Relaxed structures: amorphous Si63Al28B9 oxynitride with 37% N

A learned potential made each cell by melting and quenching, and DFT then relaxed it at 0 K.

A cell of the glass, with its volume free (Al11B3N22O38Si25), relaxed in r2SCAN+rVV10:
99
Lattice="10.5081 0 0 0 10.5081 0 0 0 10.5081" pbc="T T T"
Al 8.695 7.842 0.014
O 6.446 0.5 0.352
N 3.908 6.247 0.521
O 2.092 3.631 0.599
Si 5.267 1.552 0.779
O 3.43 8.81 0.766
N 3.716 0.851 0.888
O 6.338 4.984 1.029
Si 2.724 7.384 0.952
O 10.008 8.621 1.202
Al 10.349 10.466 1.345
Al 7.943 5.458 1.396
Si 4.962 5.532 1.687
N 8.034 7.288 1.959
Si 2.51 3.701 2.143
O 1.392 10.372 2.117
O 8.911 0.363 2.209
O 9.068 4.494 2.296
Si 2.763 0.7 2.371
N 4.166 4.17 2.401
O 5.563 1.765 2.48
N 2.27 7.285 2.612
Si 9.52 7.941 2.624
O 5.459 6.713 2.719
O 2.357 2.226 2.815
O 6.12 9.234 2.763
N 1.363 4.808 2.912
B 1.368 6.235 2.889
Si 6.659 7.759 3.023
O 10.438 6.565 3.135
Si 5.151 3.176 3.419
Si 10.186 4.766 3.391
N 3.613 10.309 3.562
Al 5.709 0.147 3.687
Al 2.838 8.626 3.737
Si 8.921 0.132 3.789
O 6.566 3.641 4.001
N 9.526 8.971 3.975
O 9.745 1.404 4.376
O 7.493 0.118 4.542
O 7.306 7.655 4.54
O 4.298 2.654 4.703
N 9.846 4.224 4.98
N 4.877 5.47 5.086
Si 8.712 8.123 5.302
N 5.387 0.402 5.517
Si 9.881 2.545 5.507
Al 3.624 10.29 5.509
Al 6.165 4.373 5.589
B 3.778 5.759 5.629
O 9.57 6.784 5.647
N 2.899 8.64 5.555
Si 4.746 1.876 6.109
O 0.85 2.234 6.051
Si 9.087 5.317 6.149
O 7.524 5.196 6.17
N 2.662 6.045 6.387
Al 6.849 10.077 6.379
N 3.282 1.12 6.705
O 8.805 2.424 6.682
N 8.514 9.082 6.661
Si 2.675 7.683 6.904
Si 2.077 2.187 7.042
N 5.786 2.946 6.986
O 2.823 3.579 7.148
O 5.857 8.802 7.071
O 1.232 7.844 7.646
Al 7.46 2.363 7.727
O 9.474 5.185 7.744
Si 2.819 5.043 7.78
O 6.941 0.62 7.954
O 10.415 10.294 8.13
Si 9.265 9.109 8.173
N 3.687 7.683 8.331
Si 5.139 8.575 8.437
O 1.395 2.089 8.589
N 4.349 5.066 8.571
Al 5.492 3.709 8.747
O 7.325 3.975 8.754
N 1.462 5.324 8.787
Si 0.905 6.949 8.962
O 9.86 7.683 9.023
Si 8.765 4.674 9.118
Si 0.818 0.618 9.188
O 4.721 9.955 9.237
Si 4.458 6.503 9.406
O 8.253 1.713 9.512
O 5.843 7.434 9.457
N 8.187 9.337 9.531
O 2.078 10.192 9.512
Si 7.375 0.285 9.554
Al 1.095 3.756 9.734
N 9.786 3.529 9.863
B 9.471 2.155 10.047
O 5.302 2.694 10.161
O 8.574 5.915 10.248
Si 3.49 10.088 10.3
N 10.424 1.146 10.489
O 1.428 7.32 10.469

A cell of the glass, with its volume free (Al11B4N23O38Si25), relaxed in r2SCAN+rVV10:
101
Lattice="10.6817 0 0 0 10.6817 0 0 0 10.6817" pbc="T T T"
N 2.126 1.878 0.084
Al 8.962 6.67 0.086
Si 2.407 5.4 0.242
Si 6.466 0.585 0.49
O 2.141 6.926 0.707
Al 9.607 10.343 0.84
O 6.192 9.711 0.877
Al 10.103 4.474 1.014
Al 3.335 8.192 1.061
O 10.528 1.118 1.184
O 3.238 10.195 1.188
N 8.735 3.137 1.313
N 2.897 4.365 1.515
O 9.911 6.2 1.54
Al 1.911 2.792 1.652
O 5.459 3.815 1.685
Si 6.914 3.063 1.784
O 6.642 1.426 1.878
Si 9.853 2.113 2.208
N 0.319 3.383 2.47
Si 4.073 3.635 2.47
O 4.127 7.835 2.512
O 3.291 2.04 2.571
N 9.368 9.822 2.59
Al 3.088 0.208 2.902
Si 10.147 6.861 3.07
O 0.507 8.098 3.088
O 1.401 10.63 3.201
B 8.581 0.029 3.437
N 9.028 1.419 3.473
O 8.638 6.997 3.529
Si 0.162 9.645 3.494
N 7.107 3.48 3.572
O 0.293 5.744 3.85
Si 4.546 8.452 3.937
O 4.144 10.039 3.942
N 4.341 3.9 4.136
Si 0.266 4.156 4.057
N 6.232 8.318 4.24
O 7.617 10.348 4.307
Si 8.34 2.617 4.446
Al 7.326 6.925 4.62
O 1.705 3.892 4.711
Si 5.955 4.128 4.661
N 9.55 3.722 4.904
B 6.829 9.426 4.894
O 5.985 5.769 4.997
O 3.777 7.594 5.099
O 10.525 9.778 5.097
Si 3.163 3.735 5.37
O 7.747 1.771 5.701
O 3.076 2.212 5.984
Al 4.488 6.353 6.027
O 8.333 6.534 6.086
O 6.156 3.612 6.198
O 6.702 9.459 6.293
O 0.326 2.195 6.506
N 3.548 4.853 6.611
Al 9.861 3.467 6.706
B 9.275 5.963 6.701
Si 0.142 10.071 6.655
Si 1.811 1.824 6.944
Si 7.119 2.543 6.966
N 1.703 0.081 7.057
N 10.207 5.229 7.335
O 4.324 9.9 7.254
O 9.596 0.154 7.389
O 0.284 8.613 7.426
Si 5.658 9.029 7.43
O 4.967 7.304 7.582
O 8.422 3.155 7.703
Si 2.839 9.787 7.909
O 6.269 1.738 8.066
N 2.001 3.023 8.249
Si 3.302 4.257 8.202
O 8.678 8.144 8.249
O 2.653 8.186 8.264
Si 10.193 8.469 8.84
O 4.561 3.494 8.866
Si 3.782 7.199 8.929
N 6.479 9.1 8.886
Al 9.468 0.47 9.061
Al 10.515 5.37 9.107
B 7.642 8.268 9.099
N 3.106 5.624 9.276
O 2.898 10.471 9.349
Si 5.627 2.448 9.422
O 10.116 2.268 9.543
Si 1.169 2.783 9.718
O 10.443 7.06 9.671
N 10.236 9.724 9.936
O 9.12 5.003 10.182
N 4.483 7.875 10.323
N 8.141 0.76 10.433
N 4.993 1.17 10.403
Si 8.434 2.518 10.366
N 6.873 3.122 10.371
N 0.914 4.42 10.397
N 7.53 7.65 10.424
Si 6.03 8.514 10.46
Si 3.331 0.648 10.613

A cell of the glass, with its volume free (Al11B3N22O38Si25), relaxed in r2SCAN+rVV10:
99
Lattice="10.5655 0 0 0 10.5655 0 0 0 10.5655" pbc="T T T"
O 8.415 0.563 0.092
O 0.458 1.884 0.208
Si 6.346 5.119 0.293
N 0.675 4.581 0.596
O 1.883 9.98 0.646
Si 10.549 6.116 0.88
O 1.042 7.416 0.972
O 5.955 8.07 1.018
O 7.606 4.514 1.163
N 5.228 5.82 1.405
O 8.655 9.075 1.522
Al 0.343 3.029 1.557
N 4.193 3.23 1.7
B 6.01 7.001 1.858
Al 8.957 0.653 1.959
O 9.165 2.505 1.977
O 2.222 1.47 2.204
Si 1.544 10.533 2.203
Si 7.837 3.422 2.325
O 10.55 0.248 2.408
O 6.693 2.335 2.402
N 9.707 6.181 2.364
Si 4.437 4.785 2.476
Al 8.672 7.702 2.695
Si 3.592 2.066 2.837
N 6.969 6.928 2.893
O 2.981 5.255 3.035
O 7.868 0.245 3.338
O 4.61 0.929 3.309
N 0.529 3.882 3.337
N 2.18 9.522 3.339
Al 6.302 1.156 3.618
Si 9.836 5.041 3.639
O 5.45 4.754 3.818
N 8.102 4.287 3.88
Si 2.056 4.267 3.991
Si 6.825 5.657 4.015
B 1.809 8.541 4.074
O 9.269 8.604 4.083
O 3.084 2.957 4.151
Si 8.45 9.847 4.65
O 1.524 7.567 4.859
N 9.974 5.829 5.134
N 6.463 1.803 5.338
O 1.938 5.043 5.438
N 6.992 9.407 5.404
N 7.061 6.352 5.526
Al 7.714 3.18 5.659
Si 0.918 6.293 5.678
N 8.956 0.348 5.848
O 0.99 1.06 6.184
Si 6.749 7.934 6.155
Al 5.13 2.661 6.271
Al 8.72 6.275 6.333
O 3.19 9.911 6.449
Al 7.103 0.384 6.499
Si 9.986 1.355 6.62
N 9.296 2.935 6.614
N 5.125 8.217 6.695
Si 2.447 0.773 6.794
B 4.5 9.526 6.767
N 3.529 2.102 6.996
O 6.443 3.704 6.953
O 0.467 6.776 7.212
O 2.848 7.15 7.152
O 5.273 0.004 7.302
O 8.067 7.648 7.317
O 4.812 5.533 7.439
Si 4.367 7.034 7.654
O 8.774 5.285 7.862
Si 9.503 3.813 8.07
N 7.212 0.921 8.323
Si 1.709 7.008 8.264
O 9.934 1.05 8.357
Al 6.054 4.793 8.356
O 2.074 0.794 8.507
O 0.501 3.838 8.457
Si 3.25 2.022 8.698
Si 5.7 0.413 8.918
Al 8.383 6.835 9.007
O 1.831 8.342 9.135
Si 8.504 1.474 9.199
O 2.01 5.77 9.208
O 4.582 7.525 9.19
O 8.656 3.086 9.306
N 4.579 1.5 9.621
N 6.75 6.232 9.595
Al 0.657 0.586 9.701
N 2.851 3.284 9.718
Si 1.479 4.318 9.707
O 7.753 8.491 9.672
O 5.641 9.646 9.751
N 5.65 3.919 9.921
Si 5.977 8.021 9.957
N 10.33 9.519 9.959
O 9.687 6.592 10.125
Si 1.107 8.671 10.545
Si 8.789 9.402 10.524
Si 4.396 3.017 10.551

A cell of the glass, with its volume free (Al11B4N23O38Si25), relaxed in r2SCAN+rVV10:
101
Lattice="10.737 0 0 0 10.737 0 0 0 10.737" pbc="T T T"
O 2.071 1.875 0.015
Si 10.64 6.448 0.642
O 1.46 6.923 0.597
Si 7.934 7.082 0.849
O 10.719 9.916 0.801
N 3.917 0.309 1.086
O 10.363 4.984 1.196
O 3.366 5.129 1.356
N 9.528 7.573 1.436
N 3.985 7.658 1.358
Si 2.753 1.473 1.469
Si 2.699 6.596 1.584
Al 6.639 10.675 1.659
Si 9.621 9.289 1.853
Al 3.737 9.45 1.864
O 8.124 9.772 1.854
O 3.728 2.656 1.962
O 9.834 2.059 2.122
N 6.786 6.484 2.07
Si 5.45 7.551 2.179
Al 9.828 3.809 2.303
O 6.698 1.518 2.447
Si 3.979 4.119 2.468
B 6.793 5.064 2.495
N 5.647 9.265 2.452
N 5.678 4.182 2.716
N 1.715 1.168 2.784
Si 0.033 1.095 2.994
N 8.012 4.193 2.981
O 2.546 9.231 3.142
N 1.944 6.612 3.155
Si 6.752 2.869 3.288
O 10.149 10.209 3.261
O 0.441 4.049 3.514
O 3.095 4.367 3.826
B 5.391 9.039 3.828
O 5.17 7.587 3.932
Si 1.656 5.147 3.992
Si 1.923 8.076 4.062
O 9.21 6.107 4.539
O 0.084 1.59 4.577
Al 1.932 1.345 4.67
Si 8.295 4.819 4.697
O 0.403 8.286 4.656
O 5.193 9.969 4.715
N 6.772 2.511 5.039
Al 9.72 9.788 5.147
Al 0.123 3.409 5.249
N 6.746 5.206 5.227
Al 5.846 6.752 5.355
O 2.823 7.888 5.426
O 8.118 10.56 5.414
O 3.094 0.416 5.537
N 0.991 5.391 5.524
N 9.035 3.533 5.571
Al 10.379 6.883 5.564
B 5.557 2.066 5.767
O 1.807 2.811 5.757
B 8 2.608 6
N 4.502 3.037 5.965
O 6.592 8.057 6.078
O 9.19 8.3 6.064
Si 4.466 10.507 6.062
Si 5.62 4.391 6.205
O 4.72 5.822 6.367
O 10.65 10.561 6.394
N 5.652 0.869 6.617
Si 7.396 0.319 6.779
Si 2.977 3.098 6.948
Si 7.834 8.305 7.023
Si 2.999 8.377 6.964
O 4.345 9.242 7.069
Al 1.688 5.773 7.186
N 7.875 1.895 7.287
O 0.141 6.734 7.363
O 1.842 9.309 7.435
O 6.06 4.049 7.747
N 2.861 4.533 7.797
Si 0.459 9.995 7.767
O 2.923 7.036 7.871
N 7.449 9.745 7.935
O 2.596 1.921 7.982
Al 4.22 5.762 8.103
N 8.238 6.999 8.073
Al 6.311 2.388 8.258
Si 9.89 7.297 8.561
N 10.284 8.93 8.802
O 5.571 6.422 8.978
N 0.662 0.382 9.067
O 3.478 0.057 9.342
Si 2.192 1.091 9.307
Si 7.104 6.712 9.348
O 5.266 1.962 9.566
Si 7.406 9.767 9.704
O 10.276 6.385 9.807
Si 10.279 10.204 9.981
O 8.739 10.677 10.091
Si 4.747 0.551 10.281
N 7.364 8.137 10.346
O 7.773 5.765 10.546
N 6.185 10.502 10.585

A cell of the glass, with its volume free (Al11B3N22O38Si25), relaxed in r2SCAN+rVV10:
99
Lattice="10.5757 0 0 0 10.5757 0 0 0 10.5757" pbc="T T T"
N 3.662 7.572 0.001
O 0.538 8.305 0.019
B 8.446 3.423 0.142
Al 9.248 7.961 0.102
O 8.292 9.386 0.149
Al 3.071 3.286 0.187
O 4.901 3.59 0.543
O 10.38 5.268 0.568
Si 4.415 9.038 0.687
N 0.23 1.237 1.041
Al 2.109 7.887 1.018
O 5.954 8.951 1.225
Si 7.331 9.831 1.348
Si 9.121 1.647 1.519
N 8.742 3.343 1.501
N 7.585 0.919 1.691
N 9.098 7.217 1.798
N 3.138 9.255 1.825
Si 10.395 6.116 1.928
N 2.897 3.624 1.974
Si 4.553 3.958 2.186
O 5.022 5.491 2.213
N 1.437 6.639 2.154
Si 0.662 1.553 2.72
O 0.706 3.24 2.96
B 1.981 3.901 2.986
Si 8.094 7.799 3.046
N 7.966 9.461 2.956
O 6.605 7.202 3.234
N 9.586 1.467 3.262
Al 9.372 3.616 3.254
Si 8.093 0.511 3.432
O 9.97 5.349 3.429
Si 3.716 9.032 3.408
O 5.106 3.176 3.463
Si 5.231 6.438 3.536
O 5.1 9.833 3.618
O 1.92 1.164 3.653
Si 2.215 6.534 3.675
N 3.766 7.319 3.699
N 2.263 4.781 4.131
O 8.767 7.519 4.515
O 8.271 3.588 4.605
O 2.752 9.574 4.629
O 1.147 7.229 4.683
N 7.284 1.008 4.848
Al 10.183 6.515 4.831
O 5.394 5.562 4.864
Al 5.65 0.072 5.035
Si 2.707 0.554 4.978
Al 5.005 3.931 5.038
O 4.199 1.187 5.363
Si 7.573 2.548 5.605
Si 2.114 4.32 5.786
O 6.012 2.901 6.074
O 0.936 3.217 6.076
Al 8.189 7.779 6.19
O 1.896 0.838 6.326
O 5.688 9.464 6.296
N 3.628 3.862 6.47
O 9.619 6.664 6.516
O 9.957 0.968 6.567
O 1.859 5.708 6.559
O 8.515 9.377 6.717
Si 0.742 1.798 6.909
N 6.749 7.001 6.92
O 3.734 7.837 6.949
Al 4.57 2.275 7.072
O 8.266 2.955 7.085
Si 5.411 8.149 7.143
Si 2.541 6.855 7.451
Si 9.201 10.495 7.59
B 4.032 4.473 7.804
O 4.206 0.906 8.016
Si 10.12 6.555 8.081
N 1.116 7.508 8.164
O 10.432 5.027 8.305
O 3.688 5.816 8.331
O 0.806 1.958 8.501
N 4.845 3.589 8.503
O 8.289 0.891 8.571
Si 8.313 2.513 8.624
Si 7.058 6.918 8.648
O 10.221 9.792 8.643
N 5.683 8.052 8.85
N 8.766 7.11 9.045
Si 0.967 8.945 9.087
N 2.092 10.112 9.334
Si 3.541 0.392 9.357
Si 4.726 6.827 9.551
O 9.526 3.057 9.744
N 6.09 5.764 9.708
N 7.312 3.262 9.817
Si 5.84 4.075 9.775
O 2.026 4.172 9.8
Al 0.339 4.328 9.786
Al 1.154 1.056 9.99
O 2.878 1.634 10.281
O 4.656 10.298 10.268

A cell of the glass, with its volume free (Al11B4N21O37Si23), relaxed in r2SCAN+rVV10:
96
Lattice="10.3342 0 0 0 10.3342 0 0 0 10.3342" pbc="T T T"
Si 4.727 2.129 0.193
O 8.586 2.821 0.246
O 6.348 2.244 0.346
O 0.361 9.107 0.368
O 7.16 4.863 0.475
B 5.727 8.478 0.574
O 6.749 7.483 0.71
O 7.944 0.474 1.232
O 9.789 6.832 1.282
Si 3.286 8.847 1.446
O 4.379 1.257 1.498
Si 10.12 5.259 1.469
Si 0.519 8.024 1.549
N 2.173 7.538 1.567
Al 7.344 3.6 1.676
N 4.937 8.543 1.757
O 1.229 5.179 2.218
O 8.953 4.519 2.316
O 3.868 5.46 2.379
O 2.649 10 2.442
Si 2.459 6.191 2.557
O 5.871 3.719 2.665
Al 6.366 7.745 2.694
Si 3.591 0.931 2.849
Si 7.877 0.902 2.823
O 8.137 2.527 3.029
O 0.079 8.583 3
O 2.912 2.347 3.262
O 6.441 0.686 3.448
O 0.404 3.004 3.378
Si 5.104 4.948 3.35
B 9.173 9.027 3.37
N 9.118 0.151 3.648
N 6.191 6.209 3.576
N 8.024 8.176 3.646
Si 9.261 3.518 3.858
O 2.349 6.788 4.063
O 4.171 0.348 4.301
Si 1.65 2.461 4.261
Al 7.821 6.335 4.326
N 9.03 4.995 4.704
O 4.302 4.474 4.757
N 1.308 0.916 4.897
Al 5.857 0.7 5.095
Si 9.964 0.698 5.054
O 4.394 7.906 5.418
Al 2.798 0.091 5.512
N 9.404 2.424 5.5
Si 2.879 7.361 5.459
Al 8.096 8.777 5.614
N 1.852 3.482 5.662
B 9.354 5.655 5.925
O 2.066 8.775 5.853
N 6.47 9.551 5.943
Si 3.294 4.441 6.022
N 8.459 6.907 6.106
O 6.574 2.001 6.181
N 9.516 9.828 6.18
O 6.592 5.135 6.332
O 3.73 1.203 6.498
Si 0.264 3.389 6.452
N 2.703 6.019 6.51
Si 5.335 8.553 6.614
Al 6.195 3.591 6.929
N 10.303 5.054 6.891
Al 0.609 9.056 7.041
Si 7.251 6.325 7.224
Al 8.18 1.821 7.263
N 4.308 3.753 7.413
O 6.071 7.405 7.438
Si 1.308 6.034 7.534
O 4.224 9.205 7.643
Si 3.721 2.128 7.798
O 10.165 2.443 7.846
O 0.701 7.484 7.754
O 7.6 3.349 8.054
N 1.214 10.289 8.219
O 2.223 2.539 8.265
Si 0.991 1.579 8.647
O 8 0.859 8.786
N 7.771 5.976 8.769
N 2.062 5.291 8.938
N 4.478 1.246 9.054
Al 3.889 4.795 9.129
Si 4.321 9.868 9.123
Al 8.381 4.293 9.43
B 1.003 4.901 9.646
O 5.047 6.014 9.58
O 5.673 9.226 9.79
Si 1.434 9.998 9.897
Si 6.608 6.153 9.982
N 10.165 4.675 10.187
N 3.035 9.452 10.176
O 1.05 1.271 10.258
Si 7.774 1.454 10.255
O 4.026 3.536 10.316
